Relaxed structures: Pm-3m MgPd(100) on Fm-3m Cu(100)

5 cells of MgPd(100) on 8 of Cu(100), with [02-1] along [001]; the film is strained by +1.6% and +1.6% in the plane and −2.1% along its normal. The learned potential PET-MAD placed the film on the substrate, for up to three pairs of terminations. DFT then relaxed up to 6 Å on each side of the interface, with the rest of the substrate held and the rest of the film rigid, and the same atoms of each slab alone.

The interface (56 Cu, 20 Mg and 20 Pd atoms), relaxed in r2SCAN+rVV10:
96
Lattice="5.0479 5.0479 0 -5.0479 5.0479 0 0 0 38.4" pbc="T T F"
Cu 0 2.523 7.661
Cu -2.524 5.047 7.661
Cu 0 5.047 7.661
Cu 2.524 5.047 7.661
Cu -2.524 7.571 7.661
Cu 0 7.571 7.661
Cu 2.524 7.571 7.661
Cu 0 10.095 7.661
Cu 1.261 1.261 9.379
Cu -1.263 3.784 9.379
Cu 1.261 3.784 9.379
Cu 3.785 3.785 9.379
Cu -1.263 6.308 9.379
Cu 1.261 6.308 9.379
Cu 3.785 6.308 9.379
Cu 1.261 8.832 9.379
Cu 0.001 0.001 11.157
Cu -2.523 2.525 11.157
Cu 0.001 2.525 11.157
Cu 2.525 2.525 11.157
Cu -2.523 5.049 11.157
Cu 0.001 5.049 11.157
Cu 2.525 5.049 11.157
Cu 0.001 7.573 11.157
Cu -1.262 1.262 12.911
Cu 1.262 1.262 12.911
Cu -3.786 3.786 12.911
Cu -1.262 3.786 12.911
Cu 1.262 3.786 12.911
Cu 3.786 3.786 12.911
Cu -1.262 6.31 12.911
Cu 1.262 6.31 12.911
Cu -2.524 5.049 14.65
Cu 2.524 5.046 14.65
Cu 0.001 2.525 14.691
Cu -0.009 5.076 14.675
Cu -2.495 7.581 14.675
Cu 0 7.57 14.696
Cu 2.496 7.562 14.675
Cu 0.011 10.067 14.675
Cu -1.324 3.832 16.385
Cu 1.306 3.848 16.391
Cu 3.747 6.246 16.381
Cu -3.72 6.272 16.388
Cu -1.248 6.349 16.535
Cu 1.223 6.318 16.528
Cu -1.221 8.815 16.531
Cu 1.248 8.794 16.524
Cu -0.005 2.531 17.862
Cu 0.083 0.117 18.227
Cu -2.418 2.434 18.22
Cu -0.084 4.945 18.247
Cu -2.529 5.038 18.232
Cu 2.538 5.04 18.23
Cu 2.412 2.601 18.252
Cu 0.018 7.576 18.488
Pd 0.055 2.48 20.229
Pd -1.795 6.461 20.241
Pd -3.141 3.58 20.265
Pd 4.002 4.358 20.251
Pd 1.125 5.713 20.252
Mg 2.021 3.484 21.602
Mg -0.93 4.471 21.603
Mg -4.012 5.567 21.61
Mg 3.12 6.563 21.613
Mg 0.043 7.556 21.747
Pd 0.051 2.498 23.236
Pd -2.974 3.533 23.234
Pd 4.061 4.525 23.232
Pd 1.08 5.525 23.23
Pd -1.975 6.514 23.228
Mg 2.072 3.5 24.726
Mg -0.951 4.523 24.727
Mg -3.998 5.524 24.728
Mg 3.073 6.547 24.729
Mg 0.049 7.548 24.739
Pd 0.049 2.5 26.279
Pd -2.98 3.509 26.279
Pd 4.087 4.519 26.279
Pd 1.058 5.528 26.279
Pd -1.97 6.538 26.279
Mg 2.069 3.51 27.806
Mg -0.959 4.519 27.806
Mg -3.988 5.529 27.806
Mg 3.079 6.539 27.806
Mg 0.05 7.548 27.806
Pd 0.049 2.501 29.388
Pd -2.98 3.51 29.388
Pd 4.087 4.52 29.388
Pd 1.059 5.529 29.388
Pd -1.97 6.539 29.388
Mg 2.065 3.512 30.818
Mg -0.963 4.521 30.818
Mg -3.992 5.531 30.818
Mg 3.075 6.541 30.818
Mg 0.046 7.55 30.818

The strained slab of Pm-3m MgPd(100) alone (20 Mg and 20 Pd atoms), relaxed in r2SCAN+rVV10:
40
Lattice="5.0479 5.0479 0 -5.0479 5.0479 0 0 0 24" pbc="T T F"
Pd 0.052 2.498 6.677
Pd -2.973 3.504 6.677
Pd 4.092 4.517 6.677
Pd 1.064 5.529 6.677
Pd -1.962 6.539 6.677
Mg 2.072 3.508 8.036
Mg -0.955 4.518 8.036
Mg -3.983 5.527 8.034
Mg 3.083 6.535 8.038
Mg 0.055 7.547 8.038
Pd 0.055 2.499 9.633
Pd -2.974 3.508 9.633
Pd 4.093 4.517 9.633
Pd 1.064 5.527 9.634
Pd -1.964 6.536 9.633
Mg 2.074 3.507 11.143
Mg -0.955 4.517 11.143
Mg -3.984 5.527 11.142
Mg 3.084 6.537 11.143
Mg 0.055 7.546 11.143
Pd 0.055 2.498 12.704
Pd -2.974 3.508 12.704
Pd 4.093 4.517 12.704
Pd 1.064 5.527 12.704
Pd -1.964 6.536 12.704
Mg 2.075 3.509 14.231
Mg -0.954 4.518 14.231
Mg -3.982 5.528 14.231
Mg 3.085 6.537 14.231
Mg 0.056 7.547 14.231
Pd 0.055 2.499 15.813
Pd -2.974 3.509 15.813
Pd 4.093 4.518 15.813
Pd 1.065 5.528 15.813
Pd -1.964 6.537 15.813
Mg 2.071 3.51 17.243
Mg -0.957 4.52 17.243
Mg -3.986 5.53 17.243
Mg 3.081 6.539 17.243
Mg 0.052 7.549 17.243

The interface (56 Cu, 20 Mg and 20 Pd atoms), relaxed in r2SCAN+rVV10:
96
Lattice="5.0479 5.0479 0 -5.0479 5.0479 0 0 0 38.4" pbc="T T F"
Cu 0 2.523 7.568
Cu -2.524 5.047 7.568
Cu 0 5.047 7.568
Cu 2.524 5.047 7.568
Cu -2.524 7.571 7.568
Cu 0 7.571 7.568
Cu 2.524 7.571 7.568
Cu 0 10.095 7.568
Cu 1.261 1.261 9.286
Cu -1.263 3.784 9.286
Cu 1.261 3.784 9.286
Cu 3.785 3.785 9.286
Cu -1.263 6.308 9.286
Cu 1.261 6.308 9.286
Cu 3.785 6.308 9.286
Cu 1.261 8.832 9.286
Cu 0.001 0.001 11.064
Cu -2.523 2.525 11.064
Cu 0.001 2.525 11.064
Cu 2.525 2.525 11.064
Cu -2.523 5.049 11.064
Cu 0.001 5.049 11.064
Cu 2.525 5.049 11.064
Cu 0.001 7.573 11.064
Cu -1.262 1.262 12.818
Cu 1.262 1.262 12.818
Cu -3.786 3.786 12.818
Cu -1.262 3.786 12.818
Cu 1.262 3.786 12.818
Cu 3.786 3.786 12.818
Cu -1.262 6.31 12.818
Cu 1.262 6.31 12.818
Cu 0.001 2.524 14.582
Cu -2.524 5.049 14.571
Cu 2.525 5.046 14.571
Cu -0.009 5.069 14.582
Cu -2.501 7.581 14.583
Cu -0.001 7.571 14.595
Cu 2.502 7.562 14.582
Cu 0.01 10.073 14.582
Cu -1.303 3.809 16.305
Cu 1.285 3.827 16.31
Cu -3.743 6.29 16.309
Cu 3.767 6.266 16.304
Cu -1.252 6.345 16.416
Cu 1.226 6.317 16.411
Cu -1.226 8.82 16.417
Cu 1.25 8.798 16.411
Cu -0.002 2.526 17.871
Cu 0.055 0.068 18.128
Cu -2.458 2.467 18.118
Cu 2.458 2.579 18.141
Cu -2.527 5.044 18.111
Cu -0.057 4.982 18.132
Cu 2.528 5.048 18.111
Cu 0.007 7.567 18.351
Mg 0.029 2.485 20.323
Mg -3.098 3.592 20.33
Mg 3.97 4.416 20.325
Mg 1.116 5.618 20.331
Mg -1.896 6.446 20.326
Pd 2.03 3.46 21.92
Pd -0.943 4.497 21.919
Pd -4.053 5.532 21.921
Pd 3.066 6.57 21.92
Pd 0.024 7.543 21.93
Mg -1.997 6.512 23.449
Mg 0.025 2.491 23.472
Mg -2.999 3.518 23.451
Mg 4.045 4.515 23.45
Mg 1.051 5.517 23.45
Pd 2.046 3.496 25.035
Pd -0.98 4.512 25.035
Pd -4.018 5.519 25.035
Pd 3.052 6.535 25.036
Pd 0.025 7.54 25.022
Mg 0.025 2.491 26.583
Mg -3.004 3.501 26.583
Mg 4.063 4.511 26.583
Mg 1.034 5.52 26.583
Mg -1.994 6.53 26.583
Pd 2.046 3.502 28.082
Pd -0.982 4.512 28.082
Pd -4.011 5.521 28.082
Pd 3.056 6.531 28.082
Pd 0.027 7.541 28.082
Mg 0.025 2.49 29.663
Mg -3.003 3.5 29.663
Mg 4.064 4.51 29.663
Mg 1.035 5.519 29.663
Mg -1.994 6.529 29.663
Pd 2.044 3.5 31.009
Pd -0.985 4.51 31.009
Pd -4.014 5.519 31.009
Pd 3.053 6.529 31.009
Pd 0.025 7.538 31.009

The strained slab of Pm-3m MgPd(100) alone (20 Mg and 20 Pd atoms), relaxed in r2SCAN+rVV10:
40
Lattice="5.0479 5.0479 0 -5.0479 5.0479 0 0 0 24" pbc="T T F"
Mg 0.026 2.49 6.712
Mg -3.002 3.5 6.712
Mg 4.064 4.509 6.712
Mg 1.035 5.519 6.713
Mg -1.993 6.529 6.713
Pd 2.045 3.499 8.14
Pd -0.983 4.509 8.139
Pd -4.012 5.519 8.139
Pd 3.055 6.528 8.139
Pd 0.027 7.538 8.14
Mg 0.026 2.49 9.714
Mg -3.002 3.499 9.714
Mg 4.064 4.509 9.714
Mg 1.036 5.519 9.714
Mg -1.993 6.528 9.714
Pd 2.045 3.499 11.261
Pd -0.983 4.508 11.261
Pd -4.012 5.518 11.261
Pd 3.055 6.527 11.261
Pd 0.026 7.537 11.261
Mg 0.026 2.489 12.819
Mg -3.003 3.498 12.819
Mg 4.064 4.508 12.819
Mg 1.035 5.517 12.819
Mg -1.993 6.527 12.819
Pd 2.047 3.499 14.318
Pd -0.981 4.509 14.318
Pd -4.01 5.519 14.318
Pd 3.057 6.528 14.318
Pd 0.028 7.538 14.318
Mg 0.026 2.487 15.899
Mg -3.002 3.497 15.899
Mg 4.065 4.507 15.899
Mg 1.036 5.516 15.899
Mg -1.993 6.526 15.899
Pd 2.045 3.497 17.245
Pd -0.984 4.507 17.245
Pd -4.013 5.516 17.245
Pd 3.054 6.526 17.245
Pd 0.026 7.535 17.245
